Relaxed point defects in Cd2Cu3In3Si4S16 (P-4)

Each is one defect in a periodic cell, named by the atoms that it adds and removes. Nearby atoms may have rearranged, and its site needn't be the most stable one. Unless it was free, the lattice is the bulk crystal's, which may come from another functional.

Si in place of one S atom (Cd8Cu12In12S63Si17, charge -1, atomic moments summing to 0.4 μB), loosely relaxed in r2SCAN:
112
Lattice="11.3466 0 0 0 11.3466 0 0 0 19.5615" pbc="T T T"
Cd 0.011 0.009 0.018
Cd 2.85 2.837 0.003
Cd 0.012 5.683 0.009
Cd 5.689 5.69 0
Cd 2.859 8.513 0.013
S 1.307 1.549 1.538
S 6.993 1.527 1.512
S 4.391 4.149 1.519
S 10.056 4.155 1.532
S 1.308 7.217 1.534
S 7.009 7.219 1.514
S 4.409 9.844 1.505
S 10.044 9.823 1.526
Si 5.701 2.844 2.575
Si 0.011 2.858 2.61
Si 0.01 8.531 2.596
Si 5.711 8.538 2.568
S 7.076 4.076 3.635
S 4.341 7.316 3.631
S 1.381 9.79 3.637
S 4.34 1.632 3.681
S 9.997 1.632 3.703
S 1.371 4.072 3.705
S 10.013 7.311 3.705
S 7.066 9.755 3.681
Cu 2.884 8.58 4.896
In 0.037 0.025 5.025
In 5.7 0.023 5.013
Cu 2.882 2.875 4.99
Cu 8.509 2.867 4.978
In 5.7 5.694 4.956
Cu 8.537 8.538 4.991
In 0.051 5.717 5.067
S 1.714 7.135 6.203
S 1.671 1.393 6.303
S 7.318 1.407 6.309
S 4.121 4.335 6.258
S 9.699 4.343 6.281
S 7.295 7.077 6.285
S 4.074 9.977 6.272
S 9.746 9.996 6.313
Si 2.88 0.002 7.4
Si 8.525 0.023 7.399
Si 2.823 5.668 7.352
Si 8.488 5.702 7.395
Si 1.216 4.485 8.45
S 4.243 6.903 8.443
S 4.227 1.182 8.515
S 9.892 1.229 8.504
S 7.132 4.462 8.478
S 9.839 6.923 8.504
S 1.48 10.133 8.467
S 7.128 10.157 8.464
In 2.72 2.885 9.656
In 2.825 8.455 9.744
Cu 0.032 0.013 9.803
In 8.489 2.84 9.806
Cu 5.629 5.647 9.781
Cu 11.202 5.634 9.84
In 8.46 8.53 9.789
Cu 5.655 11.309 9.81
S 6.885 1.429 11.106
S 4.447 4.165 11.088
S 1.176 7.101 11.068
S 6.865 7.119 11.092
S 4.425 9.848 11.098
S 10.126 9.876 11.085
S 1.233 1.402 11.184
S 10.046 4.179 11.216
Si 5.655 2.822 12.163
Si 11.338 2.779 12.194
Si 5.65 8.487 12.179
Si 11.331 8.485 12.161
S 4.29 1.603 13.274
S 9.95 1.586 13.301
S 1.365 4.024 13.268
S 7.038 4.02 13.276
S 4.278 7.271 13.272
S 9.955 7.277 13.264
S 1.369 9.686 13.255
S 7.031 9.7 13.27
In 5.663 5.644 14.546
In 11.337 5.644 14.542
In 0.005 11.314 14.54
Cu 2.822 2.813 14.576
Cu 8.487 2.808 14.581
Cu 2.814 8.48 14.577
Cu 8.496 8.49 14.577
In 5.661 11.333 14.557
S 1.603 1.341 15.878
S 7.276 1.345 15.893
S 4.046 4.29 15.88
S 9.721 4.285 15.873
S 1.595 7.017 15.884
S 7.277 7.014 15.877
S 4.042 9.96 15.875
S 9.731 9.958 15.874
Si 2.83 5.66 16.968
Si 8.51 5.657 16.962
Si 2.83 11.331 16.968
Si 8.514 11.327 16.962
S 4.137 1.299 18.016
S 9.825 1.281 18.025
S 1.528 4.364 18.041
S 7.209 4.367 18.043
S 4.137 6.965 18.029
S 9.828 6.958 18.015
S 7.207 10.026 18.022
S 1.532 10.04 18.051
Cd 5.696 0.019 19.527
Cd 8.544 8.51 19.539
Cd 8.542 2.836 19.556

Si in place of one Cu atom (Cd8Cu11In12S64Si17, charge +3), loosely relaxed in r2SCAN:
112
Lattice="11.3466 0 0 0 11.3466 0 0 0 19.5615" pbc="T T T"
Cd 5.675 0 0.014
Cd 8.495 2.843 0.003
Cd 2.852 8.504 0.003
S 1.313 1.525 1.527
S 4.382 4.143 1.547
S 10.042 4.157 1.526
S 1.304 7.19 1.525
S 6.964 7.203 1.547
S 10.033 9.823 1.527
S 6.981 1.516 1.554
S 4.366 9.831 1.553
Si 11.341 8.504 2.55
Si 0.005 2.843 2.55
Si 5.684 2.834 2.594
Si 5.663 8.514 2.592
S 4.314 1.633 3.742
S 9.964 1.627 3.651
S 7.056 4.045 3.708
S 1.372 4.061 3.664
S 4.293 7.302 3.709
S 9.977 7.285 3.665
S 1.383 9.72 3.65
S 7.031 9.715 3.742
In 0.001 0.001 4.86
In 0.001 5.673 4.94
In 5.673 0.001 5.005
Cu 8.538 2.839 4.983
Cu 2.815 2.864 4.981
In 5.675 5.672 4.954
Cu 2.81 8.509 4.983
Cu 8.533 8.486 4.981
S 1.534 1.433 6.304
S 7.391 1.357 6.349
S 4.037 4.316 6.311
S 9.773 4.264 6.316
S 7.311 7.032 6.31
S 1.574 7.085 6.316
S 9.814 9.915 6.303
S 3.957 9.989 6.349
Si 2.813 0.119 7.32
Si 8.535 5.641 7.344
Si 2.812 5.707 7.343
Si 8.535 11.228 7.32
S 7.125 4.451 8.45
S 4.223 6.897 8.448
S 4.224 1.217 8.46
S 1.439 4.484 8.463
S 9.91 6.863 8.462
S 7.126 10.131 8.463
S 9.945 1.149 8.574
S 1.405 10.199 8.574
In 2.955 2.957 9.636
In 8.397 8.391 9.638
Si 0.003 0.002 9.773
Cu 5.674 0.002 9.774
Cu 0.001 5.674 9.783
Cu 5.674 5.676 9.776
In 8.393 2.95 9.921
In 2.957 8.397 9.921
S 1.143 1.401 10.983
S 10.208 9.949 10.983
S 6.864 1.439 11.099
S 4.448 4.225 11.117
S 10.13 4.221 11.103
S 1.219 7.126 11.101
S 6.902 7.125 11.117
S 4.487 9.908 11.1
Si 5.641 2.814 12.214
Si 11.23 2.809 12.238
Si 0.122 8.539 12.235
Si 5.71 8.534 12.216
S 4.264 1.575 13.244
S 1.364 3.953 13.206
S 9.988 7.397 13.206
S 7.086 9.775 13.244
S 9.914 1.533 13.256
S 7.031 4.036 13.252
S 4.319 7.312 13.252
S 1.435 9.816 13.259
In 0.002 5.674 14.538
In 5.675 0.002 14.619
Cu 2.839 2.807 14.573
Cu 8.489 2.818 14.575
In 5.675 5.674 14.606
Cu 2.862 8.533 14.574
Cu 8.512 8.541 14.573
In 0 0.002 14.696
S 9.722 4.32 15.814
S 1.628 7.03 15.813
S 1.625 1.382 15.912
S 7.287 1.372 15.895
S 4.046 4.292 15.852
S 7.304 7.058 15.852
S 4.063 9.976 15.895
S 9.724 9.965 15.912
Si 8.506 0.007 17.007
Si 2.829 5.662 16.96
Si 8.518 5.686 16.96
Si 2.845 11.342 17.008
S 4.157 1.305 18.036
S 9.822 1.316 18.031
S 1.515 4.365 18.003
S 7.209 4.381 18.005
S 4.138 6.966 18.005
S 9.833 6.983 18.003
S 1.528 10.032 18.031
S 7.193 10.042 18.032
Cd -0.001 5.673 19.542
Cd 0.001 0 19.558
Cd 2.841 2.852 19.555
Cd 5.673 5.673 19.553
Cd 8.506 8.494 19.554

Si in place of one Cu atom (Cd8Cu11In12S64Si17, charge +2, atomic moments summing to 0.6 μB), loosely relaxed in r2SCAN:
112
Lattice="11.3466 0 0 0 11.3466 0 0 0 19.5615" pbc="T T T"
Cd 8.496 2.831 0
Cd 5.673 5.674 0.016
Cd 2.853 8.516 0
S 1.319 1.527 1.519
S 6.98 1.505 1.546
S 10.044 4.15 1.517
S 1.304 7.199 1.518
S 4.37 9.844 1.544
S 10.03 9.822 1.519
S 4.385 4.132 1.559
S 6.963 7.215 1.558
Si 0.007 2.839 2.549
Si 11.341 8.51 2.55
Si 5.687 2.816 2.602
Si 5.661 8.532 2.601
S 9.977 1.605 3.637
S 1.371 9.743 3.637
S 4.32 1.618 3.747
S 7.06 4.024 3.711
S 1.37 4.058 3.66
S 4.287 7.325 3.711
S 9.978 7.291 3.661
S 7.027 9.729 3.747
In 0.002 0.001 4.911
In 0 5.674 4.945
In 5.674 5.674 4.941
Cu 8.545 2.798 4.978
Cu 2.816 2.855 4.979
Cu 2.802 8.549 4.979
Cu 8.531 8.493 4.98
In 5.674 0.001 5.054
S 1.537 1.442 6.314
S 9.769 4.246 6.288
S 4.034 4.336 6.287
S 7.314 7.012 6.287
S 1.579 7.101 6.289
S 9.811 9.908 6.313
S 7.405 1.338 6.369
S 3.943 10.01 6.369
Si 8.533 5.619 7.331
Si 2.816 5.729 7.331
Si 2.799 0.132 7.375
Si 8.549 11.217 7.375
S 7.143 4.422 8.446
S 1.458 4.5 8.431
S 9.891 6.849 8.431
S 4.206 6.926 8.446
S 4.231 1.25 8.464
S 7.118 10.098 8.464
S 9.961 1.102 8.612
S 1.387 10.248 8.613
In 2.99 3.03 9.672
Cu 0.002 5.675 9.747
Cu 5.675 5.675 9.716
In 8.359 8.319 9.673
Cu 5.674 0 9.77
In 8.467 2.899 9.883
In 2.881 8.45 9.882
Si 0.001 0.001 10.002
S 1.319 1.604 10.971
S 10.031 9.743 10.972
S 6.877 1.453 11.087
S 10.148 4.242 11.09
S 4.509 4.278 11.128
S 1.202 7.106 11.091
S 6.84 7.072 11.13
S 4.47 9.895 11.088
Si 5.677 2.837 12.205
Si 11.339 2.874 12.196
Si 0.01 8.473 12.197
Si 5.672 8.513 12.206
S 4.29 1.608 13.243
S 9.994 1.58 13.193
S 7.062 9.74 13.243
S 1.356 9.768 13.192
S 1.389 4.046 13.256
S 7.069 4.027 13.281
S 4.281 7.321 13.279
S 9.958 7.3 13.254
In 0.002 0 14.625
Cu 2.851 2.824 14.572
Cu 8.552 2.795 14.56
In 0.002 5.675 14.607
In 5.673 5.674 14.575
Cu 8.499 8.523 14.573
Cu 2.797 8.552 14.558
In 5.673 11.345 14.586
S 1.617 1.382 15.881
S 7.309 1.357 15.862
S 4.053 4.308 15.861
S 9.729 4.293 15.867
S 7.295 7.037 15.86
S 1.62 7.055 15.868
S 4.041 9.987 15.862
S 9.732 9.968 15.88
Si 2.842 0.009 16.982
Si 2.844 5.681 16.97
Si 8.504 5.666 16.971
Si 8.509 11.338 16.985
S 4.159 1.313 18.016
S 9.816 1.299 18.029
S 1.535 4.374 18.014
S 7.192 4.37 18.026
S 4.156 6.978 18.024
S 9.814 6.971 18.015
S 1.536 10.049 18.028
S 7.189 10.034 18.016
Cd 0.002 5.673 19.542
Cd 0.002 0.001 19.559
Cd 5.675 0.001 19.554
Cd 2.853 2.85 19.554
Cd 8.497 8.498 19.554

Si in place of one Cd atom (Cd7Cu12In12S64Si17, charge +2), relaxed in r2SCAN:
112
Lattice="11.3466 0 0 0 11.3466 0 0 0 19.5615" pbc="T T T"
Si -0.001 0 -0.002
Cd 0.001 5.674 0.034
Cd 5.674 5.674 0.002
Cd 8.444 2.883 0.059
Cd 2.903 8.465 0.061
S 1.081 1.41 1.238
S 10.266 9.937 1.241
S 6.946 1.508 1.52
S 4.342 4.147 1.541
S 7.004 7.201 1.541
S 4.401 9.842 1.52
S 9.991 4.161 1.555
S 1.354 7.188 1.556
Si 5.642 2.816 2.596
Si 11.196 2.761 2.575
Si 5.705 8.533 2.595
Si 0.151 8.588 2.579
S 1.329 3.895 3.581
S 10.014 7.452 3.58
S 9.908 1.508 3.671
S 4.274 1.574 3.657
S 7.013 4.032 3.675
S 4.334 7.316 3.675
S 1.44 9.841 3.671
S 7.071 9.774 3.657
In 0 5.675 4.876
In 5.673 0.001 5.024
Cu 2.824 2.795 4.973
Cu 8.488 2.809 4.981
In 5.673 5.674 5.012
Cu 2.857 8.538 4.981
Cu 8.52 8.552 4.974
In 0 0.001 5.102
S 9.728 4.323 6.207
S 1.618 7.024 6.21
S 1.62 1.39 6.343
S 7.285 1.378 6.322
S 4.034 4.279 6.262
S 7.313 7.066 6.264
S 4.061 9.968 6.32
S 9.727 9.958 6.342
Si 8.502 0.002 7.416
Si 2.819 5.657 7.353
Si 8.528 5.687 7.354
Si 2.844 11.344 7.415
S 7.147 4.474 8.443
S 4.199 6.871 8.44
S 4.221 1.226 8.476
S 9.882 1.228 8.479
S 1.447 4.452 8.452
S 9.9 6.892 8.453
S 1.464 10.118 8.478
S 7.126 10.12 8.478
Cu 0 -0.001 9.779
In 8.49 2.846 9.782
In 2.845 2.856 9.775
Cu 0 5.672 9.772
Cu 5.673 5.673 9.777
In 2.857 8.499 9.779
In 8.503 8.49 9.775
Cu 5.673 11.345 9.783
S 6.894 1.445 11.108
S 1.228 1.465 11.084
S 4.473 4.199 11.118
S 10.12 4.22 11.085
S 1.228 7.124 11.084
S 6.874 7.148 11.118
S 4.452 9.899 11.107
S 10.119 9.881 11.084
Si 0.002 2.845 12.146
Si 0 8.5 12.144
Si 5.688 2.818 12.201
Si 5.658 8.528 12.203
S 9.957 1.621 13.223
S 1.377 4.062 13.243
S 9.971 7.285 13.241
S 1.39 9.724 13.222
S 7.064 4.031 13.299
S 4.281 7.313 13.298
S 4.324 1.621 13.354
S 7.024 9.726 13.352
In 0.001 0 14.458
In -0.001 5.673 14.537
In 5.674 5.674 14.548
Cu 8.55 2.827 14.585
Cu 2.808 2.859 14.575
Cu 2.798 8.519 14.585
Cu 8.54 8.489 14.575
In 5.674 11.345 14.68
S 1.505 1.44 15.892
S 4.033 4.333 15.888
S 9.772 4.274 15.907
S 7.313 7.015 15.888
S 1.574 7.072 15.905
S 9.842 9.907 15.892
S 7.45 1.331 15.983
S 3.899 10.013 15.982
Si 2.761 0.15 16.979
Si 8.531 5.643 16.964
Si 2.817 5.705 16.964
Si 8.587 11.196 16.982
S 4.157 1.355 18.006
S 7.203 4.345 18.026
S 1.508 4.401 18.04
S 9.839 6.948 18.041
S 4.145 7.003 18.027
S 7.19 9.991 18.007
S 9.938 1.086 18.322
S 1.412 10.265 18.323
Cd 5.674 0.001 19.525
Cd 2.885 2.906 19.499
Cd 8.463 8.441 19.501

Si in place of one Cd atom (Cd7Cu12In12S64Si17, charge +1, atomic moments summing to 0.6 μB), loosely relaxed in r2SCAN:
112
Lattice="11.3466 0 0 0 11.3466 0 0 0 19.5615" pbc="T T T"
Si 11.339 0.018 0.018
Cd 8.494 2.85 0.026
Cd 5.674 5.676 -0.002
Cd 11.345 5.673 0.041
Cd 2.852 8.498 0.034
S 1.171 1.48 1.348
S 10.203 9.861 1.343
S 6.954 1.512 1.505
S 4.36 4.149 1.539
S 6.992 7.203 1.535
S 4.396 9.837 1.507
S 10.01 4.153 1.56
S 1.34 7.185 1.562
Si 5.658 2.816 2.585
Si 11.276 2.798 2.587
Si 0.076 8.539 2.592
Si 5.695 8.533 2.585
S 1.352 3.969 3.635
S 9.999 7.369 3.64
S 4.288 1.586 3.662
S 9.952 1.551 3.674
S 7.026 4.029 3.676
S 4.326 7.319 3.675
S 1.398 9.788 3.678
S 7.062 9.762 3.664
In 5.674 0.001 5.012
Cu 2.835 2.804 4.977
Cu 8.508 2.819 4.982
In 0 5.668 4.95
In 5.675 5.672 4.986
Cu 2.844 8.523 4.984
Cu 8.515 8.542 4.977
In 0.002 11.344 5.065
S 1.622 1.385 6.329
S 7.294 1.372 6.31
S 4.044 4.293 6.267
S 9.727 4.296 6.267
S 1.622 7.043 6.263
S 7.305 7.053 6.267
S 4.056 9.972 6.312
S 9.726 9.961 6.331
Si 2.846 0.002 7.406
Si 2.832 5.667 7.364
Si 8.514 5.675 7.362
Si 8.501 11.343 7.409
S 4.219 1.227 8.478
S 9.878 1.219 8.482
S 1.458 4.456 8.458
S 7.131 4.465 8.45
S 4.214 6.879 8.451
S 9.887 6.885 8.459
S 1.471 10.126 8.482
S 7.126 10.116 8.478
Cu 0.001 0 9.779
Cu 5.673 -0.001 9.784
In 8.488 2.844 9.775
In 2.847 2.858 9.78
Cu 0.001 5.672 9.768
Cu 5.675 5.671 9.778
In 2.858 8.5 9.778
In 8.498 8.486 9.778
S 1.219 1.474 11.08
S 6.886 1.458 11.102
S 4.467 4.213 11.113
S 10.118 4.218 11.079
S 1.227 7.126 11.08
S 6.878 7.133 11.113
S 4.457 9.89 11.101
S 10.126 9.872 11.078
Si 5.676 2.829 12.198
Si 11.343 2.849 12.155
Si 0.002 8.497 12.153
Si 5.668 8.519 12.196
S 9.957 1.621 13.226
S 9.972 7.288 13.25
S 1.388 9.725 13.226
S 4.3 1.62 13.304
S 7.054 4.038 13.296
S 1.374 4.06 13.251
S 4.292 7.312 13.297
S 7.04 9.728 13.307
In -0.001 -0.001 14.481
In 5.666 -0.001 14.625
Cu 2.823 2.848 14.573
Cu 8.54 2.826 14.583
In 5.673 5.674 14.566
In 11.344 5.673 14.55
Cu 2.802 8.521 14.584
Cu 8.52 8.499 14.571
S 7.379 1.343 15.93
S 1.542 1.408 15.877
S 4.03 4.332 15.887
S 9.76 4.281 15.898
S 7.313 7.018 15.888
S 1.583 7.065 15.898
S 9.8 9.941 15.875
S 3.954 10.004 15.941
Si 2.786 0.094 16.972
Si 8.53 5.649 16.974
Si 2.813 5.699 16.975
Si 8.557 11.262 16.963
S 4.152 1.347 17.999
S 1.511 4.393 18.045
S 7.209 4.352 18.036
S 4.133 6.998 18.038
S 9.834 6.954 18.044
S 7.199 10.005 17.999
S 9.893 1.141 18.202
S 1.448 10.234 18.239
Cd 5.675 0.001 19.506
Cd 2.871 2.881 19.53
Cd 8.487 8.475 19.53

Si in place of one In atom (Cd8Cu12In11S64Si17, charge +1), relaxed in r2SCAN:
112
Lattice="11.3466 0 0 0 11.3466 0 0 0 19.5615" pbc="T T T"
Cd 5.675 0.005 0.028
Cd 8.498 2.81 0.02
Cd 5.673 5.671 0.032
Cd 2.845 8.537 0.014
Cd 11.345 5.672 0.16
S 1.375 1.449 1.545
S 9.965 9.902 1.541
S 7 1.5 1.592
S 10.071 4.008 1.642
S 4.385 4.125 1.564
S 6.947 7.229 1.564
S 1.264 7.348 1.638
S 4.339 9.858 1.582
Si 0.119 2.751 2.627
Si 5.689 2.823 2.62
Si 5.643 8.534 2.617
Si 11.216 8.601 2.627
S 4.316 1.606 3.727
S 1.412 4.056 3.687
S 7.054 4.057 3.709
S 4.276 7.308 3.713
S 9.922 7.295 3.685
S 7.017 9.745 3.727
S 10.188 1.484 3.901
S 1.145 9.882 3.892
Si 11.337 0.004 5.016
Cu 2.806 2.812 4.984
Cu 8.498 2.85 5.045
In 5.661 5.678 5.022
In 11.342 5.678 4.967
Cu 2.81 8.528 5.029
Cu 8.509 8.521 4.978
In 5.667 0.004 5.054
S 1.464 1.165 6.131
S 9.868 10.181 6.123
S 7.284 1.428 6.335
S 4.034 4.269 6.311
S 9.747 4.314 6.299
S 1.595 7.039 6.298
S 7.292 7.078 6.319
S 4.05 9.923 6.329
Si 8.584 0.116 7.376
Si 2.813 5.652 7.385
Si 8.525 5.697 7.384
Si 2.757 11.234 7.378
S 4.095 1.199 8.391
S 7.251 10.151 8.395
S 9.942 1.29 8.488
S 1.431 4.432 8.457
S 7.154 4.477 8.467
S 4.19 6.866 8.467
S 9.908 6.917 8.454
S 1.4 10.058 8.491
Cu 5.67 0.006 9.675
In 2.81 2.84 9.801
In 8.511 2.872 9.815
Cu 5.674 5.671 9.776
Cu 11.342 5.676 9.778
In 2.839 8.477 9.817
In 8.536 8.51 9.804
Cu 11.34 11.344 9.795
S 6.862 1.462 11.035
S 4.491 9.885 11.035
S 1.215 1.453 11.11
S 4.448 4.209 11.077
S 10.136 4.225 11.114
S 1.212 7.119 11.113
S 6.901 7.135 11.075
S 10.128 9.896 11.117
Si 0.003 2.839 12.196
Si 5.664 2.831 12.165
Si 0 8.507 12.194
Si 5.688 8.516 12.165
S 4.295 1.618 13.258
S 9.969 1.623 13.271
S 7.043 4.044 13.255
S 1.383 4.055 13.274
S 4.312 7.3 13.254
S 9.972 7.291 13.277
S 1.383 9.723 13.269
S 7.059 9.731 13.255
In 0.005 0 14.577
In 5.679 0 14.563
Cu 2.855 2.848 14.582
Cu 8.515 2.85 14.578
In 0.006 5.673 14.585
In 5.679 5.673 14.581
Cu 2.848 8.503 14.575
Cu 8.506 8.506 14.581
S 1.625 1.377 15.885
S 7.291 1.372 15.878
S 4.052 4.318 15.913
S 9.739 4.302 15.903
S 7.306 7.032 15.908
S 1.618 7.05 15.899
S 4.064 9.979 15.881
S 9.729 9.976 15.888
Si 2.845 0.003 16.969
Si 8.507 0.004 16.97
Si 2.83 5.689 17.007
Si 8.521 5.661 17.007
S 4.157 1.296 18.039
S 9.815 1.312 18.031
S 1.534 10.042 18.028
S 7.19 10.058 18.038
S 1.52 4.418 18.118
S 7.206 4.366 18.073
S 9.827 6.933 18.121
S 4.145 6.983 18.073
Cd 0.001 0.002 19.531
Cd 2.859 2.835 19.558
Cd 8.479 8.512 19.557

In in place of one S atom (Cd8Cu12In13S63Si16, charge +1), loosely relaxed in r2SCAN:
112
Lattice="11.3466 0 0 0 11.3466 0 0 0 19.5615" pbc="T T T"
Cd 2.86 8.512 0.012
Cd 8.539 8.52 0.007
S 6.994 1.449 1.471
S 1.379 1.488 1.534
S 4.417 4.119 1.522
S 10.129 4.113 1.451
S 1.339 7.166 1.531
S 6.984 7.201 1.508
S 4.366 9.812 1.59
S 10.095 9.8 1.554
Si 0.054 2.814 2.53
Si 5.817 2.865 2.503
Si 0.038 8.464 2.589
Si 5.69 8.48 2.598
S 7.307 4.098 3.379
S 10.027 1.613 3.639
S 1.395 4.075 3.643
S 9.999 7.258 3.684
S 1.401 9.653 3.736
S 7.102 9.713 3.651
S 4.5 1.727 3.811
S 4.396 7.251 3.752
Cu 2.62 2.483 4.682
Cu 8.53 2.87 4.887
In 5.904 5.532 4.869
In 11.323 11.29 4.93
In 11.324 5.64 5.02
Cu 2.87 8.424 5.028
Cu 8.565 8.516 4.985
In 5.767 11.258 5.008
S 7.339 1.409 6.236
S 1.541 1.4 6.293
S 9.691 4.279 6.315
S 1.692 6.88 6.303
S 7.324 7.07 6.266
S 4.039 10.009 6.304
S 9.739 9.986 6.326
In 4.419 3.793 6.539
Si 8.531 0.049 7.385
Si 2.833 0.061 7.351
Si 8.488 5.697 7.376
Si 2.695 5.47 7.587
S 4.186 1.443 8.371
S 7.117 10.194 8.434
S 9.879 1.287 8.47
S 7.077 4.474 8.471
S 4.101 6.813 8.511
S 9.846 6.89 8.504
S 1.496 10.238 8.506
S 1.233 4.399 8.685
Cu 5.626 0.106 9.69
Cu 11.296 0.045 9.782
In 8.47 2.853 9.816
Cu 5.632 5.709 9.799
In 2.809 8.521 9.785
In 8.471 8.552 9.765
Cu 11.202 5.72 9.92
In 2.72 2.873 9.962
S 4.449 9.941 11.013
S 6.842 1.473 11.084
S 4.44 4.233 11.124
S 1.178 7.177 11.108
S 6.863 7.179 11.075
S 10.096 9.915 11.072
S 1.149 1.425 11.183
S 10.022 4.215 11.197
Si 5.652 8.573 12.148
Si 5.648 2.846 12.207
Si 11.273 2.832 12.243
Si 11.309 8.553 12.188
S 4.268 7.358 13.226
S 7.036 9.773 13.237
S 4.269 1.624 13.272
S 9.911 1.601 13.31
S 1.328 4.061 13.271
S 7.027 4.067 13.268
S 9.932 7.331 13.263
S 1.349 9.762 13.261
In 5.648 5.724 14.531
In 5.662 0.017 14.582
In 11.33 0.009 14.603
Cu 2.807 2.854 14.572
Cu 8.466 2.85 14.598
In 11.318 5.714 14.567
Cu 2.804 8.542 14.567
Cu 8.468 8.549 14.57
S 4.055 4.332 15.841
S 1.611 1.374 15.894
S 7.273 1.369 15.911
S 9.717 4.319 15.871
S 1.607 7.058 15.876
S 7.271 7.056 15.871
S 4.052 9.98 15.875
S 9.721 9.97 15.888
Si 2.843 5.688 16.951
Si 8.495 5.683 16.961
Si 2.835 11.344 16.971
Si 8.503 11.334 16.98
S 4.162 1.291 18.015
S 9.833 1.279 18.027
S 1.553 4.366 18.008
S 7.199 4.374 18.027
S 4.149 6.992 18.014
S 9.813 6.987 18.011
S 1.541 10.032 18.036
S 7.205 10.016 18.031
Cd 2.868 2.836 19.529
Cd 8.519 2.825 19.527
Cd 0.032 5.701 19.497
Cd 5.669 5.688 19.535
Cd 5.638 11.281 19.534
Cd 0.022 11.336 19.557

In in place of one S atom (Cd8Cu12In13S63Si16, charge +3), loosely relaxed in r2SCAN:
112
Lattice="11.3466 0 0 0 11.3466 0 0 0 19.5615" pbc="T T T"
Cd 8.523 8.532 0.043
S 1.342 1.5 1.517
S 6.971 1.472 1.499
S 4.395 4.145 1.52
S 10.051 4.116 1.5
S 1.316 7.191 1.527
S 6.929 7.225 1.549
S 4.32 9.865 1.536
S 10.089 9.862 1.549
Si 0.017 2.809 2.522
Si 5.696 2.81 2.527
Si 0.024 8.512 2.559
Si 5.641 8.573 2.558
S 7.142 3.995 3.588
S 1.38 4.069 3.613
S 9.933 7.328 3.629
S 10.017 1.599 3.668
S 4.315 1.667 3.701
S 4.304 7.301 3.696
S 7.027 9.746 3.682
S 1.412 9.633 3.765
In 11.271 5.646 4.794
In 5.826 5.651 4.775
Cu 2.807 2.874 4.942
In 0.023 11.321 4.947
In 5.668 0.018 4.954
Cu 8.547 2.789 4.96
Cu 8.515 8.553 4.975
Cu 2.804 8.243 5.162
S 3.978 4.513 6.143
S 7.294 7.037 6.237
S 1.623 1.418 6.305
S 7.279 1.406 6.283
S 9.749 4.293 6.275
S 4.02 10.012 6.286
S 9.734 9.991 6.305
S 1.308 7.082 6.468
Si 3.218 6.336 6.789
Si 8.489 0.022 7.337
Si 8.48 5.67 7.344
Si 2.844 0.028 7.407
In 0.656 3.56 8.343
S 7.113 4.418 8.396
S 9.83 6.931 8.422
S 9.863 1.249 8.481
S 4.218 1.294 8.458
S 4.244 6.967 8.489
S 1.446 10.166 8.465
S 7.122 10.194 8.477
Cu 5.711 5.625 9.738
Cu 11.233 11.222 9.734
Cu 5.633 0.067 9.824
In 8.418 2.818 9.789
In 8.449 8.543 9.778
In 2.791 8.555 9.791
Cu 10.936 5.888 10.043
In 3.417 1.961 10.717
S 1.026 1.577 10.858
S 6.854 7.122 11.046
S 4.504 4.191 11.09
S 10.025 4.19 11.126
S 1.207 7.103 11.062
S 4.438 9.888 11.095
S 10.085 9.854 11.113
S 6.897 1.471 11.179
Si 11.309 2.858 12.235
Si 5.661 8.489 12.179
Si 11.336 8.485 12.183
Si 5.814 2.982 12.261
S 1.37 4.083 13.218
S 4.281 7.274 13.24
S 9.969 7.256 13.247
S 1.38 9.72 13.217
S 7.067 9.697 13.224
S 9.963 1.607 13.279
S 4.339 1.722 13.261
S 7.154 4.141 13.362
Cu 2.818 8.494 14.546
Cu 8.561 2.825 14.645
Cu 2.8 2.878 14.567
In 5.672 5.732 14.641
In 11.343 5.678 14.622
Cu 8.525 8.487 14.562
In 0.004 11.313 14.583
In 5.706 11.272 14.585
S 1.618 1.367 15.842
S 4.037 9.969 15.837
S 7.279 1.349 15.864
S 4.054 4.311 15.868
S 9.761 4.306 15.938
S 1.617 7.05 15.88
S 7.308 7.072 15.912
S 9.73 9.955 15.866
Si 2.839 0.006 16.95
Si 2.837 5.68 16.977
Si 8.517 5.685 17.003
Si 8.511 11.325 16.965
S 4.161 1.307 17.982
S 9.82 1.298 17.994
S 1.537 4.367 18.022
S 7.194 4.371 18.021
S 4.154 6.99 18.011
S 1.53 10.043 17.991
S 7.209 10.019 18.022
S 9.814 6.993 18.063
Cd 0.018 0.013 19.511
Cd 2.861 2.831 19.532
Cd 8.494 2.81 19.527
Cd 0.007 5.666 19.543
Cd 5.676 5.684 19.534
Cd 2.832 8.516 19.534
Cd 5.653 11.323 19.508
